Relaxed crystal structures

Ag2S2O7 (C2/c), relaxed in r2SCAN+rVV10:
{"group": "C2/c", "cell": {"a": 11.905, "b": 6.857, "c": 6.695, "beta": 93.58}, "sites": [["Ag", "8f", 0.3445, 0.1711, 0.1315], ["S", "8f", 0.1019, 0.1944, 0.3799], ["O", "4e", 0, 0.0825, 0.25], ["O", "8f", 0.0504, 0.293, 0.543], ["O", "8f", 0.1735, 0.0315, 0.438], ["O", "8f", 0.151, 0.3303, 0.2413]]}

AgNO3 (Pbca), relaxed in r2SCAN+rVV10:
{"group": "Pbca", "cell": {"a": 6.72, "b": 7.198, "c": 10.096}, "sites": [["Ag", "8c", 0.3841, 0.473, 0.1192], ["N", "8c", 0.3802, 0.3681, 0.4016], ["O", "8c", 0.3759, 0.3303, 0.5234], ["O", "8c", 0.5013, 0.2896, 0.3258], ["O", "8c", 0.2637, 0.4881, 0.3559]]}

Ag2Ta4O11 (R-3c), relaxed in r2SCAN+rVV10:
{"group": "R-3c", "cell": {"a": 6.193, "c": 36.849}, "sites": [["Ag", "12c", 0, 0, 0.1714], ["Ta", "18e", 0.3645, 0, 0.25], ["Ta", "6b", 0, 0, 0], ["O", "36f", 0.4231, 0.0556, 0.3025], ["O", "18e", 0.751, 0, 0.25], ["O", "12c", 0, 0, 0.0934]]}

AgSO3 (P321), relaxed in r2SCAN+rVV10:
{"group": "P321", "cell": {"a": 9.077, "c": 6.059}, "sites": [["Ag", "3e", 0.6272, 0, 0], ["Ag", "3f", 0.2957, 0, 0.5], ["S", "2c", 0, 0, 0.1778], ["S", "2d", "1/3", "2/3", 0.6554], ["S", "2d", "1/3", "2/3", 0.2957], ["O", "6g", 0.1781, 0.1128, 0.2386], ["O", "6g", 0.5681, 0.1533, 0.2849], ["O", "6g", 0.487, 0.232, 0.7662]]}

AgSc(CO3)2 (R-3), relaxed in r2SCAN+rVV10:
{"group": "R-3", "cell": {"a": 4.937, "c": 15.963}, "sites": [["Ag", "3a", 0, 0, 0], ["Sc", "3b", 0, 0, 0.5], ["C", "6c", 0, 0, 0.2411], ["O", "18f", 0.234, -0.0458, 0.2417]]}

AgIn(CO3)2 (R-3), relaxed in r2SCAN+rVV10:
{"group": "R-3", "cell": {"a": 4.915, "c": 16.551}, "sites": [["Ag", "3a", 0, 0, 0], ["In", "3b", 0, 0, 0.5], ["C", "6c", 0, 0, 0.2396], ["O", "18f", 0.2493, -0.0228, 0.2407]]}

AgGa(CO3)2 (R-3), relaxed in r2SCAN+rVV10:
{"group": "R-3", "cell": {"a": 4.709, "c": 16.352}, "sites": [["Ag", "3a", 0, 0, 0], ["Ga", "3b", 0, 0, 0.5], ["C", "6c", 0, 0, 0.2341], ["O", "18f", 0.2499, -0.0409, 0.2359]]}

AgSc(CO3)2 (P63/m), relaxed in r2SCAN:
{"group": "P6_3/m", "cell": {"a": 4.918, "c": 11.098}, "sites": [["Ag", "2c", "1/3", "2/3", 0.25], ["Sc", "2b", 0, 0, 0], ["C", "4f", "2/3", "1/3", 0.1074], ["O", "12i", 0.9047, 0.2924, 0.1086]]}

AgIn(CO3)2 (P63/m), relaxed in r2SCAN+rVV10:
{"group": "P6_3/m", "cell": {"a": 4.884, "c": 11.286}, "sites": [["Ag", "2c", "1/3", "2/3", 0.25], ["In", "2b", 0, 0, 0], ["C", "4f", "2/3", "1/3", 0.1069], ["O", "12i", 0.9208, 0.3162, 0.1087]]}
